Relaxed point defects in CuCd2AlTe4 (I-42m)

Each is one defect in a periodic cell, named by the atoms that it adds and removes. Nearby atoms may have rearranged, and its site needn't be the most stable one. Unless it was free, the lattice is the bulk crystal's, which may come from another functional.

Cd in place of one Te atom (Al6Cd13Cu6Te23, charge -3, atomic moments summing to 0.4 μB), relaxed in r2SCAN:
48
Lattice="3.1341 -9.4023 -6.3329 3.1341 9.4023 -6.3329 9.4023 -3.1341 6.3329" pbc="T T T"
Cd 6.291 -3.014 -9.397
Cd 6.765 2.521 -9.351
Te 7.958 -1.339 -7.876
Te 4.842 -4.688 -7.708
Te 4.633 1.582 -7.636
Cu 9.377 -2.969 -6.42
Cu 3.197 -3.237 -6.306
Al 6.269 -0.058 -6.344
Al 6.338 -6.527 -5.987
Cd 4.083 -7.848 -5.575
Te 14.005 -4.749 -4.925
Te 7.966 -4.573 -4.934
Te 4.707 -1.612 -4.861
Te 10.996 -1.539 -4.906
Te 7.853 1.592 -4.945
Te 4.636 4.772 -4.925
Cd 6.125 -8.217 -3.635
Cd 9.385 0.008 -3.172
Cd 6.25 3.172 -3.243
Cd 9.365 -6.213 -3.122
Cd 6.292 -3.218 -3.133
Cd 12.544 -3.103 -3.131
Cd 3.157 0.033 -3.132
Te 10.837 -11.003 -1.565
Te 1.469 -1.597 -1.539
Te 4.799 1.578 -1.473
Te 7.785 4.758 -1.461
Te 4.676 -4.694 -1.368
Te 7.833 -1.566 -1.391
Te 10.946 1.598 -1.44
Te 7.904 -7.806 -1.318
Te 11.029 -4.729 -1.343
Cu 12.171 5.98 -0.307
Cu 6.317 -6.212 0.013
Al 3.105 -3.061 -0.023
Al 9.42 -3.136 0.031
Cu 6.196 -0.056 -0.003
Cu 12.468 0.054 0.041
Al 9.283 3.107 -0.001
Al 9.511 -9.345 0.056
Te 4.433 -1.341 1.431
Te 7.739 1.507 1.448
Te 11.222 -8.022 1.543
Te 7.807 -4.655 1.47
Te 10.944 -1.517 1.481
Cd 9.473 -6.4 3.002
Cd 6.034 -2.995 2.988
Cd 9.432 0.109 3.279

Cd in place of one Al atom (Al5Cd13Cu6Te24, charge -1), relaxed in r2SCAN:
48
Lattice="3.1341 -9.4023 -6.3329 3.1341 9.4023 -6.3329 9.4023 -3.1341 6.3329" pbc="T T T"
Cd 6.302 -3.155 -9.517
Cd 9.403 -0.039 -9.527
Cd 6.232 3.147 -9.505
Te 4.683 -4.69 -7.761
Te 7.949 -1.692 -7.845
Te 4.582 1.674 -7.838
Cu 9.411 -3.182 -6.353
Al 6.261 -6.27 -6.335
Cu 15.653 -3.131 -6.308
Cd 6.271 -0.005 -6.322
Al 12.496 -0.018 -6.338
Al 6.276 6.24 -6.33
Te 4.681 -7.841 -4.91
Te 7.836 -4.688 -4.91
Te 14.109 -4.694 -4.889
Te 10.903 -1.587 -4.938
Te 4.703 4.655 -4.917
Te 4.565 -1.698 -4.834
Te 7.97 1.684 -4.826
Cd 9.392 -6.264 -3.167
Cd 12.516 -3.092 -3.191
Cd 9.422 0.031 -3.15
Cd 6.306 3.131 -3.151
Cd 9.398 6.266 -3.168
Cd 6.226 -3.148 -3.15
Cd 3.122 -0.044 -3.143
Te 10.973 -10.985 -1.414
Te 7.811 -7.829 -1.44
Te 4.721 -4.755 -1.397
Te 10.983 -4.709 -1.437
Te 1.534 -1.568 -1.376
Te 7.839 -1.562 -1.437
Te 4.706 1.557 -1.424
Te 10.994 1.574 -1.392
Te 7.853 4.709 -1.399
Cu 12.488 -6.301 -0.01
Cu 6.333 -6.242 0.029
Al 9.433 -3.11 -0.006
Cu 6.285 0.003 -0.027
Cu 12.524 0.02 -0.004
Al 9.414 3.135 0.012
Te 10.94 -7.835 1.393
Te 7.866 -4.678 1.425
Te 4.742 -1.562 1.384
Te 11.004 -1.543 1.435
Te 7.818 1.551 1.418
Cd 9.411 -6.271 3.171
Cd 9.4 -0.005 3.167

Al in place of one Te atom (Al7Cd12Cu6Te23, charge +3), loosely relaxed in r2SCAN:
48
Lattice="3.1341 -9.4023 -6.3329 3.1341 9.4023 -6.3329 9.4023 -3.1341 6.3329" pbc="T T T"
Cd 6.326 -3.109 -9.563
Cd 9.747 -0.375 -8.954
Cd 5.946 3.471 -8.968
Te 4.679 -4.578 -7.784
Te 4.64 1.477 -7.674
Te 7.763 -1.676 -7.63
Al 4.379 -8.023 -6.619
Al 6.352 -6.175 -6.547
Cu 3.155 -3.072 -6.305
Cu 3.148 3.135 -6.334
Cu 9.347 -3.213 -6.241
Al 6.287 0.01 -6.227
Cu 9.435 3.142 -6.249
Al 6.323 6.331 -6.171
Al 12.565 0.022 -6.114
Te 4.702 -1.598 -4.866
Te 10.915 -1.604 -4.876
Te 7.899 1.584 -4.886
Te 4.702 4.695 -4.927
Te 7.774 -4.785 -4.843
Te 14.015 -4.735 -4.839
Cd 3.259 0.122 -3.238
Cd 6.38 3.225 -3.213
Cd 9.391 6.237 -3.192
Cd 9.437 -6.281 -3.134
Cd 6.298 -3.104 -3.138
Cd 12.447 -3.131 -3.125
Cd 9.424 0.023 -3.112
Te 4.839 1.606 -1.457
Te 11.052 -10.897 -1.37
Te 10.966 -4.725 -1.369
Te 1.665 -1.459 -1.403
Te 7.84 -1.536 -1.398
Te 11.035 1.579 -1.405
Te 7.832 4.777 -1.376
Te 7.937 -7.788 -1.269
Te 4.792 -4.611 -1.275
Cu 12.143 5.837 -0.312
Al 9.418 -3.101 0.012
Cu 6.321 0.031 -0.013
Al 9.385 3.109 -0.029
Te 7.853 -4.684 1.442
Te 11 -1.517 1.431
Te 7.8 1.577 1.409
Te 11.121 -7.808 1.507
Te 4.741 -1.398 1.488
Cd 9.466 0.116 3.079
Cd 9.39 -6.243 3.162

Al in place of one Te atom (Al7Cd12Cu6Te23, charge -3), loosely relaxed in r2SCAN:
48
Lattice="3.1341 -9.4023 -6.3329 3.1341 9.4023 -6.3329 9.4023 -3.1341 6.3329" pbc="T T T"
Cd 6.319 -3.035 -9.431
Te 4.765 -4.626 -7.739
Te 7.942 -1.491 -7.728
Te 4.769 1.653 -7.694
Cu 3.15 -3.135 -6.346
Cu 9.411 -3.103 -6.304
Al 6.28 -0.019 -6.32
Cu 3.16 3.136 -6.277
Al 6.066 -6.44 -6.035
Al 4.425 -8.085 -5.156
Te 7.866 -4.676 -4.911
Te 14.087 -4.712 -4.922
Te 4.698 -1.583 -4.864
Te 11.017 -1.558 -4.897
Te 7.886 1.588 -4.901
Te 4.704 4.74 -4.881
Cd 6.039 -8.946 -3.392
Cd 3.547 -6.498 -3.38
Cd 9.439 0.003 -3.152
Cd 6.267 3.118 -3.155
Cd 9.366 -6.23 -3.122
Cd 6.285 -3.195 -3.131
Cd 12.649 -3.051 -3.119
Cd 3.182 0.026 -3.084
Te 10.948 -10.999 -1.455
Te 1.529 -1.601 -1.462
Te 7.84 -7.841 -1.402
Te 4.693 -4.724 -1.391
Te 11.02 -4.663 -1.417
Te 7.845 -1.547 -1.403
Te 4.731 1.611 -1.391
Te 10.992 1.569 -1.384
Te 7.839 4.72 -1.404
Cu 12.448 6.175 -0.073
Al 9.462 -9.344 0.006
Cu 6.313 -6.243 -0.007
Al 3.171 -3.101 0.002
Al 9.432 -3.115 0.024
Cu 6.217 -0.023 -0.017
Al 9.355 3.101 0.058
Te 11.038 -7.834 1.437
Te 7.838 -4.688 1.428
Te 4.66 -1.517 1.447
Te 10.983 -1.537 1.483
Te 7.769 1.512 1.458
Cd 9.439 -6.317 3.107
Cd 6.214 -3.08 3.118
Cd 9.435 0.07 3.262

Al in place of one Te atom (Al7Cd12Cu6Te23, charge +2, atomic moments summing to 0.4 μB), relaxed in r2SCAN:
48
Lattice="3.1341 -9.4023 -6.3329 3.1341 9.4023 -6.3329 9.4023 -3.1341 6.3329" pbc="T T T"
Cd 6.262 -3.172 -9.536
Cd 9.57 -0.239 -9.177
Cd 5.946 3.434 -9.095
Te 4.68 -4.669 -7.752
Te 7.767 -1.661 -7.694
Te 4.633 1.488 -7.721
Al 6.337 -6.243 -6.434
Cu 9.387 -3.171 -6.306
Cu 3.162 -3.099 -6.349
Al 6.274 0.003 -6.276
Al 6.286 6.306 -6.265
Al 12.55 -0.015 -6.24
Al 4.661 -8.216 -5.616
Te 14.037 -4.754 -4.877
Te 7.833 -4.722 -4.888
Te 4.679 -1.582 -4.902
Te 10.923 -1.588 -4.905
Te 7.882 1.59 -4.934
Te 4.685 4.696 -4.949
Cd 9.438 -6.275 -3.185
Cd 12.459 -3.16 -3.178
Cd 6.294 -3.095 -3.191
Cd 9.407 0.024 -3.155
Cd 3.193 0.091 -3.221
Cd 6.337 3.196 -3.237
Te 4.803 1.589 -1.483
Te 11.047 -10.941 -1.368
Te 7.888 -7.799 -1.366
Te 10.965 -4.732 -1.4
Te 4.773 -4.643 -1.359
Te 1.623 -1.491 -1.424
Te 7.831 -1.54 -1.428
Te 11.015 1.575 -1.443
Te 7.821 4.753 -1.426
Cu 12.34 6.036 -0.108
Cu 6.3 -6.257 0.024
Al 9.41 -3.108 -0.012
Cu 6.302 0.034 -0.05
Cu 12.534 0.003 -0.028
Al 9.373 3.105 -0.049
Te 11.058 -7.809 1.435
Te 7.805 -4.659 1.419
Te 10.984 -1.523 1.404
Te 4.706 -1.421 1.417
Te 7.817 1.542 1.398
Cd 9.375 -6.224 3.132
Cd 9.434 0.041 3.132
Cd 6.272 -3.088 3.182

Al in place of one Cu atom (Al7Cd12Cu5Te24, charge +2), relaxed in r2SCAN:
48
Lattice="3.1341 -9.4023 -6.3329 3.1341 9.4023 -6.3329 9.4023 -3.1341 6.3329" pbc="T T T"
Cd 6.356 -3.163 -9.447
Cd 9.442 -0.086 -9.433
Cd 6.184 3.182 -9.437
Te 4.669 -4.664 -7.756
Te 7.846 -1.583 -7.704
Te 4.69 1.578 -7.721
Al 6.295 -6.235 -6.406
Al 3.136 -9.4 -6.33
Cu 9.384 -3.155 -6.313
Al 6.262 0.002 -6.295
Al 12.502 0.023 -6.264
Cu 3.136 3.133 -6.337
Al 6.297 6.239 -6.263
Te 4.705 -7.828 -4.865
Te 7.823 -4.703 -4.906
Te 14.099 -4.699 -4.869
Te 4.672 -1.589 -4.903
Te 10.937 -1.598 -4.915
Te 7.862 1.589 -4.921
Te 4.675 4.673 -4.912
Cd 9.4 -6.262 -3.173
Cd 6.264 -3.121 -3.166
Cd 9.377 -0.005 -3.173
Cd 3.18 0.079 -3.218
Cd 6.279 3.115 -3.18
Cd 12.44 3.097 -3.23
Cd 9.364 6.177 -3.22
Cd 12.486 -3.056 -3.108
Te 10.971 -10.965 -1.47
Te 1.565 -1.571 -1.467
Te 7.837 -7.831 -1.424
Te 4.704 -4.702 -1.42
Te 10.984 -4.727 -1.433
Te 7.815 -1.552 -1.426
Te 4.73 1.545 -1.412
Te 10.99 1.533 -1.427
Te 7.8 4.721 -1.417
Al 9.377 3.104 -0.077
Cu 6.26 -6.278 -0.023
Cu 12.535 -6.241 -0.004
Al 9.404 -3.131 -0.036
Cu 6.297 0.006 -0.006
Te 10.996 -7.799 1.412
Te 7.813 -4.718 1.365
Te 10.986 -1.554 1.386
Te 4.738 -1.534 1.418
Te 7.827 1.57 1.412
Cd 9.483 0.049 3.093

Al in place of one Cu atom (Al7Cd12Cu5Te24, charge +1, atomic moments summing to 0.4 μB), relaxed in r2SCAN:
48
Lattice="3.1341 -9.4023 -6.3329 3.1341 9.4023 -6.3329 9.4023 -3.1341 6.3329" pbc="T T T"
Cd 6.337 -3.169 -9.46
Cd 9.431 -0.069 -9.477
Cd 6.196 3.16 -9.473
Te 4.677 -4.678 -7.746
Te 7.852 -1.576 -7.728
Te 4.686 1.577 -7.729
Al 6.281 -6.255 -6.368
Cu 9.401 -3.137 -6.327
Al 6.272 0.004 -6.309
Al 12.416 0.126 -6.314
Cu 3.135 3.132 -6.325
Cu 9.391 3.124 -6.302
Al 6.391 6.145 -6.31
Te 4.682 -7.851 -4.892
Te 7.843 -4.686 -4.926
Te 14.1 -4.7 -4.863
Te 4.687 -1.587 -4.914
Te 10.935 -1.568 -4.922
Te 7.852 1.578 -4.892
Te 4.698 4.668 -4.913
Cd 9.396 -6.253 -3.171
Cd 6.273 -3.131 -3.169
Cd 3.168 0.038 -3.197
Cd 9.389 -0.011 -3.151
Cd 6.269 3.122 -3.158
Cd 12.501 3.12 -3.178
Cd 9.388 6.245 -3.178
Cd 12.485 -3.069 -3.128
Te 10.833 -10.804 -1.46
Te 1.725 -1.711 -1.454
Te 7.742 -7.749 -1.449
Te 4.783 -4.796 -1.449
Te 10.976 -4.718 -1.416
Te 7.815 -1.561 -1.41
Te 4.72 1.544 -1.406
Te 10.989 1.546 -1.411
Te 7.819 4.726 -1.418
Cu 12.532 -6.251 0.004
Al 9.392 -3.14 0.001
Cu 6.282 -0.003 0.002
Al 9.385 3.12 -0.041
Te 10.972 -7.796 1.417
Te 7.815 -4.716 1.429
Te 4.738 -1.56 1.414
Te 10.981 -1.554 1.414
Te 7.815 1.57 1.41
Cd 9.439 0.041 3.122
Al 9.386 -3.15 6.133

Al in place of one Cd atom (Al7Cd11Cu6Te24, charge +1), relaxed in r2SCAN:
48
Lattice="3.1341 -9.4023 -6.3329 3.1341 9.4023 -6.3329 9.4023 -3.1341 6.3329" pbc="T T T"
Cu 6.263 0.045 -12.614
Cd 6.262 -3.142 -9.499
Cd 9.436 -0.03 -9.468
Te 4.772 1.652 -7.874
Te 7.855 -1.597 -7.752
Te 4.673 -4.689 -7.747
Al 6.316 0.023 -6.351
Cu 3.165 3.139 -6.393
Al 6.256 -6.224 -6.31
Cu 3.145 -3.161 -6.284
Cu 9.412 -3.143 -6.334
Al 12.564 -0.051 -6.317
Al 6.212 6.253 -6.346
Te 7.869 -4.685 -4.899
Te 14.123 -4.696 -4.913
Te 10.946 -1.59 -4.904
Te 4.683 -1.526 -4.944
Te 7.849 1.607 -4.91
Te 4.671 4.662 -4.915
Te 4.622 -7.77 -4.784
Al 3.137 -6.267 -3.164
Cd 9.437 -6.269 -3.158
Cd 12.526 -3.159 -3.186
Cd 6.266 -3.11 -3.222
Cd 3.124 0.029 -3.168
Cd 9.377 -0.01 -3.164
Cd 9.403 6.25 -3.177
Cd 6.246 3.126 -3.136
Cd 12.511 3.162 -3.139
Te 4.635 -4.781 -1.539
Te 11.007 -10.991 -1.436
Te 7.871 -7.836 -1.398
Te 11.016 -4.732 -1.388
Te 7.796 -1.576 -1.422
Te 1.535 -1.509 -1.402
Te 10.97 1.544 -1.434
Te 4.674 1.557 -1.375
Te 7.824 4.71 -1.421
Cu 6.248 -6.281 -0.049
Al 9.406 -3.14 -0.011
Cu 6.262 -0.004 0
Al 9.4 3.127 -0.003
Te 7.809 -4.739 1.38
Te 4.699 -1.581 1.388
Te 11.011 -1.545 1.371
Te 7.817 1.544 1.41
Te 11.062 -7.895 1.543
Cd 9.423 -0.002 3.132

Cd in place of one Cu atom (Al16Cd33Cu15Te64, charge +1), relaxed in r2SCAN:
128
Lattice="12.5364 12.5364 0 -12.5364 12.5364 0 0 12.5364 12.6657" pbc="T T T"
Cu 0.003 6.291 0.003
Al -3.13 9.406 0.006
Cd -12.534 12.538 0.002
Cu -6.248 12.538 0.001
Cu 0.001 12.542 0.002
Cu 6.251 12.543 -0.001
Al 3.133 15.674 0.004
Al 9.35 15.729 0.031
Cu -0.003 18.788 0.002
Cu 6.269 18.811 0.014
Al 3.19 21.883 0.028
Te -1.548 4.734 1.413
Te -4.707 7.824 1.421
Te 1.563 7.83 1.421
Te -7.795 10.977 1.409
Te -1.542 10.985 1.415
Te 4.72 10.985 1.416
Te -4.703 14.091 1.42
Te 1.56 14.092 1.418
Te 7.811 14.097 1.413
Te -1.548 17.244 1.418
Te -7.788 17.276 1.424
Te 4.723 17.253 1.417
Te -4.729 20.336 1.429
Te 1.565 20.338 1.412
Te -10.849 14.212 1.553
Te -1.671 23.396 1.553
Cd 3.132 6.268 3.167
Cd -0.006 9.392 3.164
Cd 6.253 9.393 3.166
Cd -3.129 12.519 3.163
Cd 3.133 12.529 3.163
Cd 9.334 12.583 3.228
Cd -6.256 15.654 3.168
Cd 0.003 15.656 3.164
Cd 6.252 15.669 3.176
Cd 12.479 15.722 3.226
Cd -3.127 18.782 3.167
Cd 3.147 18.78 3.177
Cd 9.394 18.806 3.177
Cd 0.06 21.859 3.225
Cd 6.279 21.916 3.177
Cd 3.208 25.003 3.228
Te -1.586 7.85 4.916
Te -4.694 10.96 4.911
Te 1.576 10.954 4.909
Te -7.847 14.13 4.931
Te -1.59 14.119 4.912
Te 4.678 14.116 4.917
Te -10.95 17.233 4.925
Te -4.693 17.226 4.916
Te 1.572 17.225 4.913
Te 7.841 17.225 4.913
Te -7.858 20.387 4.92
Te -1.6 20.378 4.929
Te 4.678 20.386 4.917
Te -4.705 23.478 4.928
Te 1.579 23.49 4.932
Te -1.594 26.658 4.938
Cu 3.133 9.408 6.325
Al -6.266 12.537 6.334
Al 0 12.539 6.313
Al 6.268 12.544 6.334
Cu -3.13 15.677 6.324
Cu 3.143 15.685 6.324
Cu 9.392 15.684 6.342
Al -6.267 18.809 6.334
Al 0.006 18.81 6.333
Al 6.268 18.809 6.332
Al 12.532 18.806 6.333
Cu -3.13 21.944 6.345
Cu 3.144 21.937 6.342
Cu 9.392 21.933 6.32
Cu 3.135 28.212 6.345
Al 0.002 25.076 6.354
Te -1.58 10.951 7.731
Te -4.686 14.13 7.737
Te 1.595 14.121 7.728
Te -1.581 17.237 7.742
Te -10.935 20.374 7.736
Te -4.677 20.386 7.748
Te 1.589 20.389 7.75
Te 7.857 20.386 7.749
Te -7.832 23.481 7.742
Te -7.84 17.226 7.752
Te 4.696 17.226 7.753
Te -1.572 23.492 7.759
Te 4.694 23.497 7.753
Te -4.678 26.651 7.751
Te 1.591 26.655 7.756
Te -1.572 29.759 7.753
Cd 3.198 12.584 9.443
Cd 0.065 15.727 9.441
Cd 12.474 21.854 9.435
Cd 9.335 25.002 9.44
Cd -3.131 18.804 9.503
Cd 3.144 18.806 9.489
Cd 9.387 18.777 9.487
Cd -6.254 21.93 9.5
Cd 0.009 21.929 9.505
Cd 6.257 21.917 9.487
Cd -3.133 25.063 9.504
Cd 3.131 25.056 9.504
Cd -6.253 28.205 9.489
Cd -0.003 28.192 9.503
Cd 6.262 28.191 9.5
Cd 3.128 31.315 9.5
Te -1.678 14.213 11.113
Te -10.867 23.392 11.111
Te -4.745 17.275 11.245
Te -7.805 20.334 11.237
Te -1.557 20.363 11.248
Te 4.709 20.361 11.245
Te -4.717 23.518 11.25
Te -1.558 26.624 11.249
Te 4.704 26.629 11.245
Te -4.725 29.789 11.249
Te 1.543 29.784 11.25
Te 1.553 17.272 11.257
Te 1.544 23.523 11.253
Te 7.796 23.516 11.255
Te -7.807 26.63 11.253
Te -1.567 32.874 11.251
Al 3.194 15.73 12.635
Al 9.346 21.885 12.636
Cu 6.269 18.812 12.653
Al 3.135 21.945 12.661
Al -3.134 28.207 12.66

One Cu vacancy (Al16Cd32Cu15Te64, charge -1), relaxed in r2SCAN:
127
Lattice="12.5364 12.5364 0 -12.5364 12.5364 0 0 12.5364 12.6657" pbc="T T T"
Cu 0.001 6.268 0.001
Al 3.138 9.409 0.005
Cu -6.281 12.543 -0.001
Cu 0 12.544 0
Cu 6.281 12.545 0.001
Al -9.393 15.684 0.046
Al -3.136 15.678 0.004
Cu 0 18.822 0.001
Cu 6.267 18.813 0.012
Al -3.133 21.941 0.044
Te -10.977 14.081 1.34
Te -1.523 23.533 1.33
Te -1.551 4.71 1.408
Te -4.703 7.828 1.423
Te 1.561 7.826 1.423
Te -7.819 10.975 1.409
Te -1.547 10.985 1.417
Te 4.726 10.99 1.419
Te -4.709 14.091 1.421
Te 1.562 14.095 1.421
Te 7.839 14.096 1.415
Te 4.72 17.248 1.42
Te -7.788 17.281 1.425
Te -1.544 17.255 1.419
Te -4.725 20.343 1.426
Te 1.569 20.363 1.415
Cd -9.431 12.575 3.109
Cd -12.488 15.622 3.108
Cd -0.052 21.959 3.109
Cd -3.094 25.005 3.109
Cd -3.118 6.25 3.16
Cd -6.277 9.403 3.16
Cd 0 9.392 3.174
Cd -3.134 12.53 3.173
Cd 3.136 12.525 3.174
Cd 6.275 15.643 3.16
Cd -6.274 15.661 3.171
Cd -0.005 15.66 3.173
Cd -9.4 18.791 3.173
Cd -3.133 18.801 3.17
Cd 3.124 18.799 3.16
Cd -6.265 21.927 3.171
Te -1.592 7.855 4.924
Te -4.69 10.954 4.919
Te 1.569 10.964 4.922
Te -7.86 14.11 4.909
Te -1.587 14.117 4.926
Te 4.675 14.124 4.925
Te -10.972 17.22 4.904
Te -4.692 17.225 4.917
Te 1.576 17.222 4.92
Te 7.842 17.227 4.909
Te -7.861 20.393 4.924
Te -1.579 20.392 4.909
Te 4.682 20.384 4.913
Te -4.691 23.504 4.906
Te 1.573 23.495 4.876
Te -1.586 26.652 4.881
Al 0.005 6.271 6.329
Cu 3.131 9.414 6.342
Al -6.268 12.545 6.33
Al 6.267 12.537 6.333
Cu -9.408 15.67 6.324
Cu -3.132 15.677 6.34
Cu 9.412 15.668 6.312
Al -6.269 18.81 6.332
Al -0.004 18.809 6.332
Al 6.269 18.808 6.332
Cu -3.13 21.949 6.325
Cu 3.128 21.954 6.311
Al 0.001 25.075 6.297
Cu -3.125 9.417 6.354
Al -0.002 12.542 6.365
Cu 3.125 15.67 6.353
Te -7.845 17.221 7.743
Te -4.677 20.391 7.741
Te 1.592 20.392 7.739
Te -1.569 23.5 7.744
Te 4.692 23.493 7.744
Te 1.582 26.649 7.741
Te -4.675 26.659 7.74
Te -1.575 29.759 7.744
Te -1.571 10.96 7.786
Te -4.679 14.111 7.752
Te 1.585 14.117 7.783
Te -1.566 17.225 7.758
Te 4.696 17.229 7.755
Te -10.958 20.388 7.754
Te 7.855 20.385 7.752
Te -7.846 23.505 7.761
Cd -6.263 15.663 9.493
Cd -3.139 18.791 9.493
Cd 3.12 18.79 9.502
Cd -6.273 21.927 9.492
Cd 0 21.928 9.491
Cd 6.277 21.942 9.504
Cd -3.138 25.06 9.491
Cd 3.133 25.065 9.492
Cd -6.273 28.183 9.504
Cd 0.003 28.197 9.492
Cd -3.123 31.336 9.504
Cd 3.134 31.331 9.491
Cd -3.107 12.576 9.55
Cd -0.05 15.628 9.554
Cd -12.484 21.958 9.552
Cd -9.445 25.009 9.557
Te -4.75 17.28 11.241
Te -7.807 20.336 11.236
Te -1.56 20.36 11.242
Te 4.705 20.365 11.241
Te -4.727 23.525 11.245
Te 1.546 23.521 11.248
Te -7.836 26.633 11.248
Te -1.562 26.631 11.243
Te 4.71 26.627 11.242
Te -4.722 29.788 11.245
Te 1.542 29.792 11.246
Te -1.566 32.899 11.248
Te -1.557 14.08 11.319
Te 1.552 17.252 11.254
Te -11.013 23.531 11.333
Te 7.818 23.516 11.253
Al -3.142 15.682 12.615
Al -9.4 21.937 12.614
Cu 6.271 18.815 12.656
Al -3.136 21.944 12.659
Al 3.135 28.213 12.658

Cu in place of one Cd atom (Al16Cd31Cu17Te64, charge -1), relaxed in r2SCAN:
128
Lattice="12.5364 12.5364 0 -12.5364 12.5364 0 0 12.5364 12.6657" pbc="T T T"
Al 3.125 9.405 0.007
Al 9.413 9.421 0.01
Cu 6.275 12.555 0.001
Al -3.084 3.172 0.058
Cu -0.04 6.224 0.056
Cu -12.497 12.606 0.062
Al -9.452 15.646 0.062
Te -4.694 7.817 1.425
Te 1.564 7.813 1.421
Te -7.827 11.001 1.425
Te -1.545 10.984 1.414
Te 4.728 10.986 1.412
Te -4.711 14.101 1.419
Te 1.565 14.094 1.419
Te 7.842 14.091 1.418
Te -7.824 17.264 1.414
Te -1.546 17.26 1.415
Te 4.728 17.254 1.416
Te -4.708 20.368 1.418
Te 1.562 20.371 1.419
Te -1.547 23.543 1.418
Te -1.431 4.595 1.533
Te -11.098 14.227 1.551
Cd -3.066 6.207 3.118
Cd -9.47 12.583 3.12
Cd -6.271 9.392 3.155
Cd -0.006 9.371 3.166
Cd -3.139 12.523 3.162
Cd 3.147 12.525 3.169
Cd -6.298 15.665 3.165
Cd -0.002 15.662 3.165
Cd 6.292 15.658 3.167
Cu 12.527 15.672 3.165
Cd -9.458 18.726 3.209
Cd -3.137 18.802 3.169
Cd 3.141 18.801 3.162
Cd -6.275 21.926 3.177
Cd 0.001 21.956 3.165
Cd -3.079 25.129 3.212
Te -11.09 17.109 4.794
Te -1.461 26.776 4.789
Te -1.597 7.845 4.918
Te -4.698 10.96 4.916
Te 1.57 10.961 4.911
Te -7.875 14.119 4.915
Te -1.593 14.122 4.916
Te 4.684 14.125 4.918
Te -4.703 17.231 4.911
Te 1.575 17.233 4.914
Te 7.858 17.235 4.907
Te -7.876 20.377 4.907
Te -1.589 20.397 4.916
Te 4.682 20.391 4.918
Te -4.687 23.509 4.902
Te 1.58 23.507 4.915
Cu -3.128 9.411 6.338
Cu 3.133 9.407 6.332
Al 0.003 12.547 6.336
Al -6.275 12.557 6.324
Cu -9.458 15.714 6.274
Cu -3.137 15.684 6.333
Cu 3.138 15.681 6.339
Al -12.503 18.765 6.272
Al -6.282 18.815 6.331
Al -0.002 18.817 6.335
Al 6.279 18.804 6.325
Cu -3.14 21.954 6.337
Cu 3.134 21.952 6.332
Al -6.256 25.082 6.333
Al -0.029 25.13 6.273
Cu -3.072 28.189 6.27
Te -7.859 17.219 7.729
Te -10.952 20.376 7.736
Te -1.568 23.512 7.735
Te -4.654 26.672 7.72
Te 1.59 26.662 7.732
Te -1.566 29.765 7.737
Te -1.568 10.965 7.76
Te -4.679 14.124 7.753
Te 1.591 14.123 7.758
Te -1.572 17.232 7.757
Te 4.7 17.231 7.757
Te -4.684 20.385 7.75
Te 1.591 20.388 7.753
Te 7.858 20.389 7.75
Te -7.84 23.502 7.75
Te 4.7 23.502 7.753
Cd -3.124 12.543 9.514
Cd -6.266 15.683 9.498
Cd 0.003 15.664 9.521
Cd -9.402 18.797 9.483
Cd -3.143 18.797 9.51
Cd 3.121 18.777 9.512
Cd -12.512 21.93 9.502
Cd -6.269 21.931 9.495
Cd -0.018 21.928 9.497
Cd 6.273 21.931 9.5
Cd -9.4 25.059 9.514
Cd -3.141 25.062 9.479
Cd 3.119 25.073 9.487
Cd -6.263 28.173 9.496
Cd 0.003 28.199 9.477
Cd -3.121 31.321 9.488
Te -7.832 20.365 11.242
Te 4.704 20.367 11.244
Te -4.725 23.527 11.243
Te 1.542 23.523 11.243
Te -1.563 26.633 11.236
Te 4.706 26.636 11.24
Te -4.725 29.791 11.242
Te 1.544 29.794 11.243
Te -1.562 32.905 11.242
Te -1.555 14.097 11.263
Te -4.709 17.252 11.265
Te 1.539 17.255 11.27
Te -1.556 20.345 11.264
Te -11.004 23.546 11.274
Te 7.816 23.526 11.251
Te -7.844 26.638 11.259
Cu -6.264 18.816 12.663
Cu 6.266 18.813 12.664
Al -3.138 21.941 12.659
Al -9.4 21.959 12.662
Cu -6.276 25.085 12.663
Cu -0.001 25.082 12.662
Al -3.135 28.215 12.66
Al 3.135 28.22 12.662
Cu 0.001 31.357 12.662
